Relaxed structures: amorphous Bi63Ti20Pb17 oxide

A learned potential made each cell by melting and quenching, and DFT then relaxed it at 0 K.

A cell of the glass, with its volume free (Bi26O62Pb7Ti8), relaxed in r2SCAN+rVV10:
103
Lattice="12.1915 0 0 0 12.1915 0 0 0 12.1915" pbc="T T T"
Bi 6.647 0.145 0.078
O 7.863 6.249 0.095
Bi 9.61 7.931 0.143
O 0.662 3.456 0.261
O 1.182 6.278 0.39
O 11.131 9.605 0.351
Ti 11.86 5.008 0.527
O 0.504 12.082 0.487
Bi 2.628 0.393 0.642
Bi 11.355 1.731 0.579
Bi 8.179 3.749 0.792
O 10.293 3.945 0.986
O 5.589 10.072 1.109
O 10.812 6.73 1.377
O 10.05 0.048 1.555
O 5.077 0.487 1.668
O 8.494 8.407 1.907
O 8.115 1.958 2.017
O 2.973 10.865 1.995
Pb 6.699 6.978 2.148
Bi 0.485 7.286 2.236
Bi 11.648 10.944 2.192
Ti 4.712 10.938 2.446
O 7.494 4.847 2.478
O 0.337 5.222 2.533
Ti 8.97 0.62 3.144
O 0.275 0.695 3.278
Bi 6.04 1.739 3.585
O 7.365 12.07 3.591
O 11.141 8.695 3.712
Pb 11.698 3.683 3.838
O 4.967 9.648 3.916
Bi 2.502 1.147 3.969
Pb 8.832 8.963 4.008
O 10.162 11.456 3.962
O 4.637 12.161 4.132
Bi 8.605 4.951 4.369
O 7.752 6.887 4.387
Bi 3.316 8.35 4.374
O 9.45 1.737 4.511
O 1.571 3.113 4.534
O 1.763 9.772 4.535
O 4.095 2.551 4.739
O 1.061 7.26 4.848
O 7.085 3.512 4.926
Bi 3.127 4.554 4.894
Ti 0.098 8.979 5.08
Bi 11.531 0.523 5.168
O 11.354 5.162 5.53
Bi 5.821 11.126 5.619
O 1.73 0.469 5.809
O 6.288 1.189 5.83
O 11.82 10.613 5.916
Ti 0.294 6.225 6.312
O 3.728 8.642 6.386
Bi 8.025 2.51 6.536
O 1.862 5.266 6.516
O 11.629 8.058 6.586
O 4.331 4.265 6.658
O 8.521 4.709 6.781
Bi 9.572 11.054 6.937
Bi 4.568 2.137 6.972
Bi 2.169 10.868 6.961
O 4.214 11.54 6.97
Bi 7.581 6.426 7.659
O 6.392 9.372 7.72
O 9.432 9.173 7.817
Ti 4.795 8.536 7.906
O 6.412 2.619 8.054
O 5.316 6.817 8.063
O 11.957 6.263 8.224
Ti 10.769 7.938 8.304
O 7.929 11.697 8.326
O 10.859 12.002 8.302
Pb 3.396 5.385 8.384
O 1.845 12.036 8.74
O 9.452 6.771 8.873
Pb 0.638 1.705 8.989
Pb 10.539 4.78 9.176
O 3.855 9.243 9.268
O 4.038 3.305 9.427
O 7.292 5.326 9.484
Bi 7.581 9.894 9.493
Bi 9.247 0.959 9.602
Bi 3.882 0.207 9.716
O 11.48 8.742 9.724
O 1.506 4.512 9.913
Bi 6.083 3.191 10.176
Pb 1.066 6.798 10.367
O 5.86 10.874 10.569
O 11.223 1.327 10.671
O 2.246 1.573 10.722
O 6.226 8.046 10.704
Bi 11.5 10.764 10.712
O 9.394 11.265 10.661
Ti 6.605 6.277 10.938
O 11.272 5.703 11.068
O 5.154 1.382 11.245
O 7.91 1.678 11.187
Bi 2.725 3.617 11.313
O 3.198 11.211 11.346
O 5.291 5.212 11.447
Bi 4.534 9.301 11.43

A cell of the glass, with its volume free (Bi24O59Pb7Ti8), relaxed in r2SCAN+rVV10:
98
Lattice="11.7367 0 0 0 11.7367 0 0 0 11.7367" pbc="T T T"
O 1.275 0.758 0.472
O 9.995 9.15 0.536
Bi 7.922 9.701 0.516
Pb 8.107 1.639 0.64
Bi 2.955 11.169 0.903
O 1.18 9.95 0.974
Bi 10.539 4.038 1.052
Bi 11.043 11.223 1.116
O 10.357 1.853 1.223
Bi 7.407 5.628 1.426
O 2.901 7.251 1.401
O 1.108 3.821 1.496
O 8.403 3.649 1.743
O 7.469 8.102 1.871
O 5.917 10.574 1.946
Bi 4.828 8.388 1.982
O 8.624 11.123 2.097
O 9.306 6.037 2.374
O 3.304 0.836 2.497
Bi 2.701 5.042 2.621
Pb 5.179 2.638 2.701
O 3.244 9.777 2.841
Pb 1.089 8.574 2.912
Bi 0.687 2.139 3.005
O 6.96 1.32 3.139
O 10.788 3.671 3.195
O 11.478 10.992 3.234
Ti 7.014 11.201 3.189
Bi 9.063 7.886 3.469
O 4.924 7.13 3.694
O 6.835 4.341 3.797
Bi 8.662 3.158 3.938
O 1.657 6.295 3.924
O 1.983 3.449 4.153
O 4.314 4.597 4.28
Bi 3.636 11.545 4.344
O 7.912 9.96 4.431
Ti 5.886 5.778 4.55
O 4.468 1.868 4.69
O 7.536 6.963 4.693
O 5.662 11.086 4.684
Bi 10.063 11.705 4.691
O 11.41 1.592 5.111
Bi 11.411 4.964 5.204
O 10.21 6.914 5.441
O 1.266 8.779 5.355
Ti 3.367 3.393 5.529
O 9.244 4.478 5.528
Bi 2.705 7.031 5.773
Bi 6.571 9.272 6.009
Pb 6.317 1.507 6.23
O 5.832 5.86 6.326
O 10.652 10.639 6.43
O 2.377 2.065 6.636
O 2.982 4.857 6.586
Pb 1.667 10.579 6.588
Bi 8.435 6.231 6.704
O 0.877 6.414 6.748
O 3.809 9.508 6.805
O 4.775 3.102 6.874
Bi 11.239 8.085 7.015
O 11.539 3.867 7.121
O 8.503 8.595 7.06
O 7.055 10.919 7.33
Bi 0.034 1.805 7.438
O 9.6 1.416 7.726
O 4.885 0.703 7.781
Ti 3.469 1.87 8.116
Bi 4.705 4.921 8.064
Bi 9.13 10.474 8.094
O 1.659 9.092 8.244
O 3.439 6.959 8.251
O 10.335 6.462 8.415
Ti 3.677 8.701 8.421
O 7.25 3.233 8.599
Pb 0.613 5.144 8.731
O 5.59 8.668 8.75
Ti 8.521 2.04 9.063
O 6.854 5.912 9.108
O 3.388 3.364 9.176
Pb 5.836 11.182 9.318
O 2.538 0.838 9.355
O 10.687 9.196 9.36
O 0.227 2.727 9.615
O 7.848 0.517 9.77
Ti 6.495 7.524 9.881
Ti 7.515 4.41 10.223
O 8.069 8.396 10.24
Bi 0.967 9.701 10.192
O 3.235 9 10.364
O 8.97 3.081 10.52
Bi 10.116 7.462 10.556
O 0.854 7.647 10.743
Bi 1.897 2.38 10.801
Bi 2.944 6.967 11.022
O 8.45 5.689 11.305
O 5.43 7.317 11.311
O 6.337 3.956 11.372

A cell of the glass, with its volume free (Bi26O62Pb7Ti8), relaxed in r2SCAN+rVV10:
103
Lattice="12.0873 0 0 0 12.0873 0 0 0 12.0873" pbc="T T T"
O 6.267 2.934 0.043
O 0.241 10.507 0.081
Ti 3.154 1.755 0.317
Bi 4.073 10.529 0.366
O 3.033 6.154 0.728
O 0.879 4.306 0.907
O 1.22 8.061 0.95
Bi 5.15 6.8 1.072
Bi 12.05 0.268 1.177
Bi 11.22 8.775 1.193
O 8.451 10.376 1.181
Bi 7.435 0.148 1.309
O 4.28 0.596 1.299
O 7.6 5.21 1.396
Ti 2.825 4.308 1.596
Bi 11.131 4.746 1.841
Bi 6.499 3.53 2.066
O 4.728 4.694 2.107
O 2.803 2.574 2.183
Ti 1.946 7.04 2.334
O 11.148 10.502 2.492
O 1.621 11.666 2.479
O 3.73 7.735 2.56
O 4.255 10.381 2.585
O 9.156 0.491 2.694
O 11.969 6.625 2.685
O 2.156 5.292 3.073
O 9.876 8.3 3.139
Bi 3.401 0.329 3.241
Bi 8.43 6.268 3.324
Bi 9.113 10.364 3.376
O 11.367 3.634 3.632
O 6.606 7.27 3.601
O 1.651 8.347 3.744
Ti 3.362 9.115 3.799
O 7.295 4.647 4.236
Bi 10.19 1.444 4.451
O 0.247 1.038 4.585
Bi 0.42 10.991 4.552
Bi 1.257 3.765 4.744
Bi 11.547 7.538 4.689
O 2.84 10.715 4.819
Bi 5.504 5.585 4.968
O 10.273 11.387 5.006
O 4.254 8.39 5.188
O 9.514 6.721 5.415
Pb 6.46 8.862 5.397
O 0.234 5.615 5.466
O 3.024 4.531 6.07
Pb 10.454 4.528 6.238
O 5.747 3.868 6.503
O 6.309 6.844 6.541
Bi 4.791 0.446 6.683
O 9.8 1.459 6.723
O 0.251 3.26 6.702
O 5.268 10.394 6.7
O 0.652 10.92 6.846
Bi 3.19 9.717 7.014
O 0.603 8.139 7.102
Ti 4.141 3.892 7.305
Bi 8.807 7.34 7.43
O 10.061 9.103 7.425
O 6.672 0.902 7.473
Bi 1.811 6.349 7.613
Bi 11.708 1.429 7.664
Bi 7.878 2.686 7.673
Ti 11.867 9.661 7.787
O 3.784 2.198 7.923
Bi 8.827 11.331 7.874
O 10.415 6.035 7.979
O 3.345 7.857 8.313
O 3.669 11.577 8.27
O 4.08 5.172 8.62
Pb 5.393 7.023 8.815
O 10.786 11.234 8.753
O 8.675 1.206 9.126
Pb 2.436 0.96 9.317
O 10.924 2.576 9.337
O 7.176 3.769 9.413
O 0.865 5.863 9.501
O 0.462 9.543 9.521
O 7.732 10.573 9.552
O 8.633 6.798 9.922
Bi 10.97 6.95 9.871
Pb 6.524 0.401 10.138
Bi 5.072 3.65 10.519
Ti 11.329 10.55 10.535
Ti 9.847 1.605 10.745
O 3.981 1.23 10.82
Bi 0.189 3.801 10.853
O 10.124 9.352 11.021
O 10.973 0.271 11.105
Bi 8.041 5.025 11.064
O 5.863 5.647 11.106
Pb 2.356 7.619 11.067
O 10.844 5.358 11.253
Pb 7.744 9.181 11.327
O 8.327 0.93 11.676
O 4.433 8.438 11.809
O 10.556 2.816 11.939
O 3.264 3.588 11.92
O 1.518 1.171 12.007
O 6.077 10.929 11.961

A cell of the glass, with its volume free (Bi26O62Pb7Ti8), relaxed in r2SCAN+rVV10:
103
Lattice="11.9798 0 0 0 11.9798 0 0 0 11.9798" pbc="T T T"
O 6.688 3.672 0.03
Ti 10.199 1.629 0.367
O 7.08 6.289 0.448
O 9.686 6.514 0.451
Ti 8.31 7.922 0.575
O 4.376 5.489 0.664
O 0.328 8.493 0.715
Bi 8.701 4.646 1.047
O 3.228 9.002 0.986
O 9.567 9.285 1.049
Bi 7.958 11.278 1.246
O 8.382 1.503 1.412
O 6.908 8.803 1.441
O 0.23 11.002 1.385
Bi 4.396 10.957 1.468
Bi 1.16 0.88 1.622
Pb 2.425 5.009 1.577
O 11.057 1.841 1.978
O 10.735 4.673 2.114
Bi 1.587 9.015 2.352
O 5.861 0.276 2.646
Bi 5.331 7.783 2.641
O 2.77 11.675 2.555
Pb 6.877 2.348 2.739
O 1.53 6.783 2.677
Bi 10.591 6.743 2.983
O 8.485 6.198 3.052
O 4.834 9.8 3.19
O 3.055 4.488 3.544
Bi 11.679 3.356 3.558
O 0.623 0.863 3.794
Pb 10.46 0.003 4.149
O 3.652 7.436 4.434
O 6.518 7.642 4.448
O 7.601 1.042 4.536
O 11.35 5.486 4.557
Ti 7.551 5.645 4.594
O 8.102 3.933 4.692
O 5.718 5.221 4.737
O 9.951 8.36 4.716
Bi 6.036 11.372 4.684
O 10.292 2.291 4.759
Bi 4.425 3.404 4.808
Bi 1.889 6.128 4.826
O 0.841 8.134 5.158
Bi 2.138 0.428 5.288
O 4.626 0.727 5.539
O 2.27 2.526 5.557
O 11.849 10.399 5.847
Bi 8.526 2.181 6.027
Bi 4.954 7.057 6.025
Ti 11.148 8.568 6.03
Pb 8.06 8.712 5.975
O 8.303 6.36 6.115
O 9.717 0.244 6.383
O 3.575 4.532 6.392
O 4.882 9.284 6.41
Bi 2.247 9.221 6.455
Bi 10.375 5.019 6.565
O 5.826 2.764 6.981
O 0.584 4.341 6.96
O 2.775 7.216 6.97
O 11.108 6.933 7.06
O 0.999 0.507 7.155
Ti 2.098 3.429 7.256
O 6.309 11.568 7.269
O 9.999 9.29 7.378
Ti 5.135 1.126 7.474
Bi 11.103 11.268 7.635
O 3.477 1.986 7.97
Ti 5.115 10.141 7.972
O 3.855 11.491 8.041
O 1.024 8.948 8.176
Bi 5.057 4.591 8.271
Bi 1.088 6.719 8.564
O 2.89 4.701 8.682
O 9.933 4.94 8.76
O 1.294 2.639 8.974
Pb 9.358 7.261 8.994
O 6.645 9.541 8.95
Bi 2.191 0.6 9.098
O 6.035 1.159 9.276
O 4.123 9.063 9.26
Pb 7.739 11.521 9.457
Bi 10.943 3.234 9.654
O 5.778 6.31 9.957
O 11.284 7.54 10.07
O 4.857 3.757 10.261
O 0.31 4.621 10.434
Bi 2.443 3.687 10.543
O 1.956 7.048 10.603
Bi 5.822 8.381 10.6
Pb 2.276 9.21 10.614
O 3.257 1.537 10.909
O 8.095 8.393 10.865
Bi 5.46 1.811 11.197
O 11.7 1.421 11.363
O 9.707 3.261 11.493
O 6.728 11.448 11.508
Ti 5.787 5.212 11.595
Bi 11.976 6.467 11.753
Bi 11.065 10.112 11.776
O 9.601 11.823 11.88

A cell of the glass, with its volume free (Bi24O58Pb6Ti8), relaxed in r2SCAN+rVV10:
96
Lattice="11.7546 0 0 0 11.7546 0 0 0 11.7546" pbc="T T T"
O 4.468 7.323 0.018
O 8.059 5.724 0.281
O 9.045 8.797 0.291
O 10.882 4.379 0.352
O 0.95 11.152 0.378
O 6.499 10.16 0.507
O 3.109 1.243 0.573
O 7.511 3.166 0.58
Bi 10.909 0.675 0.652
Bi 4.463 9.349 0.84
O 4.893 3.182 0.901
O 2.56 4.403 0.915
Pb 0.334 9.126 1.321
Bi 7.918 7.567 1.607
Bi 9.085 4.464 1.715
O 0.487 1.98 1.764
O 10.784 10.803 2.101
Bi 6.27 1.979 2.165
Bi 0.74 4.112 2.159
O 9.734 6.605 2.224
O 9.459 1.538 2.288
O 2.394 9.654 2.266
Bi 2.243 0.843 2.551
Bi 8.592 10.861 2.57
Bi 3.947 4.583 2.959
O 4.517 0.87 3.146
O 2.521 2.96 3.272
O 8.539 8.878 3.393
O 5.932 3.48 3.612
O 2.036 5.586 3.671
O 5.023 9.662 3.74
O 7.707 5.596 3.79
Ti 10.28 1.811 3.923
O 10.94 3.535 3.855
O 0.321 7.901 4.005
O 6.893 11.659 4.057
Bi 2.983 9.083 4.209
Pb 9.694 7.099 4.417
Ti 5.116 11.421 4.385
O 9.518 11.494 4.412
O 0.14 1.097 4.516
Ti 1.144 6.586 4.868
O 3.029 11.089 4.888
Ti 6.59 4.863 4.984
O 4.778 5.468 4.985
Pb 11.565 10.632 5.074
O 8.944 2.204 5.172
Bi 6.484 8.306 5.265
Pb 0.863 3.316 5.53
O 11.582 5.599 5.701
Bi 8.125 0.01 6.061
O 2.298 7.043 6.213
O 5.32 11.75 6.248
O 6.915 6.407 6.299
O 7.187 3.769 6.355
O 4.707 8.491 6.475
Bi 2.784 0.766 6.626
O 7.343 9.718 6.61
Ti 8.956 3.168 6.788
O 10.892 2.723 6.891
O 0.971 11.502 6.947
O 10.09 10.959 7.008
Bi 4.089 6.302 7.095
O 0.025 8.415 7.287
O 2.956 4.314 7.48
O 9.362 4.867 7.578
Bi 11.171 6.139 7.807
Bi 2.051 9.129 7.826
O 8.597 1.847 7.955
Bi 5.489 10.484 8.017
Bi 11.327 1.087 8.149
Pb 5.438 2.447 8.138
O 1.548 2.092 8.175
O 3.446 11.261 8.192
O 9.489 7.503 8.292
Pb 7.685 6.128 8.364
Bi 10.486 9.48 8.597
O 2.915 7.386 8.899
O 6.416 0.493 9.015
Ti 2.338 3.631 8.986
O 0.676 4.67 9.321
O 0.893 9.903 9.467
O 6.768 3.587 9.555
O 3.719 2.43 9.836
O 10.364 2.461 10.01
Bi 8.096 1.675 10.088
O 3.43 4.777 10.255
Bi 2.247 11.609 10.462
Ti 11.584 3.622 10.605
Bi 7.778 9.761 10.677
O 9.018 11.436 10.724
O 3.62 10.061 10.818
O 1.356 2.734 10.906
Bi 2.666 6.621 10.898
Bi 6.229 4.626 11.362
Ti 3.251 2.945 11.623

A cell of the glass, with its volume free (Bi26O62Pb7Ti8), relaxed in r2SCAN+rVV10:
103
Lattice="11.8905 0 0 0 11.8905 0 0 0 11.8905" pbc="T T T"
Bi 2.301 9.893 0.034
O 11.839 10.679 0.241
Bi 5.568 3.565 0.257
O 1.373 1.243 0.55
O 6.668 6.683 0.637
Ti 0.953 3.107 0.667
O 1.964 4.737 0.704
O 6.464 1.725 0.811
O 4.264 8.983 0.755
O 11.107 3.179 0.879
O 11.339 6.145 0.943
O 9.711 8.855 0.863
Bi 9.546 5.025 1.105
O 8.99 11.607 1.099
O 1.475 8.035 1.216
O 7.286 9.163 1.358
Pb 5.712 10.812 1.704
Pb 3.194 0.996 1.843
O 4.254 6.305 1.777
O 4.205 3.183 1.853
O 2.295 10.582 2.025
O 6.789 4.31 2.107
Ti 8.753 10.205 2.128
O 1.525 2.867 2.51
Bi 2.922 4.788 2.715
Bi 6.323 6.333 2.733
O 8.695 6.423 2.759
Bi 11.633 7.561 2.761
Pb 3.062 8.383 2.949
Bi 0.206 11.122 2.884
O 10.608 4.719 3.264
O 10.171 10.073 3.3
O 7.481 10.952 3.431
Bi 6.033 2.842 3.643
O 1.444 6.567 3.628
Bi 11.651 2.825 3.768
O 4.865 10.378 3.754
O 0.805 9.375 3.961
O 5.154 4.747 4.204
O 7.948 3.085 4.592
Bi 9.228 5.492 4.614
O 0.587 0.662 4.729
Bi 8.902 1.014 4.698
Ti 6.213 10.721 4.927
O 0.976 3.933 5.083
O 10.744 6.957 5.107
O 6.658 9.083 5.556
Pb 2.739 10.509 5.551
O 7.212 0.371 5.77
O 10.212 2.412 5.923
O 5.119 2.674 5.932
Pb 1.02 6.139 5.864
Bi 10.788 9.293 5.888
O 4.821 11.506 6.136
Bi 2.64 2.8 6.239
O 9.996 11.637 6.33
Bi 5.563 4.817 6.464
Bi 11.726 0.881 6.754
O 3.461 4.694 6.812
O 0.619 10.656 6.867
O 2.69 8.83 7.143
Bi 5.624 1.079 7.423
Bi 7.114 8.222 7.395
O 9.157 9.132 7.371
O 5.117 7.054 7.456
O 11.745 8.144 7.563
Pb 8.755 2.728 7.758
O 1.265 3.593 7.829
O 8.601 4.914 8.084
O 3.51 2.064 8.195
Ti 3.689 7.797 8.309
O 6.711 10.086 8.331
Bi 1.025 9.549 8.634
O 5.578 4.192 8.686
Bi 8.891 10.908 8.667
O 10.638 2.446 8.943
Pb 10.173 7.018 8.967
O 2.748 6.558 9.141
O 4.513 11.755 9.072
Ti 0.083 3.666 9.201
Bi 3.426 4.064 9.186
O 10.987 10.724 9.612
O 1.629 0.185 9.709
Bi 7.284 5.263 9.713
O 11.578 5.357 9.749
O 4.121 8.905 9.721
Ti 3.357 0.858 10.078
O 7.482 0.25 10.156
Bi 5.739 10.385 10.244
O 8.882 9.367 10.392
O 6.572 8.182 10.548
O 1.048 3.016 10.571
O 11.6 8.203 10.564
O 4 2.442 10.797
O 7.744 3.54 10.789
Bi 11.812 0.651 10.861
O 8.924 6.559 11.27
Ti 10.595 9.524 11.264
Bi 1.011 6.461 11.424
Bi 8.297 1.472 11.648
Bi 4.787 7.218 11.571
O 3.682 11.721 11.607
Ti 8.001 8.081 11.78
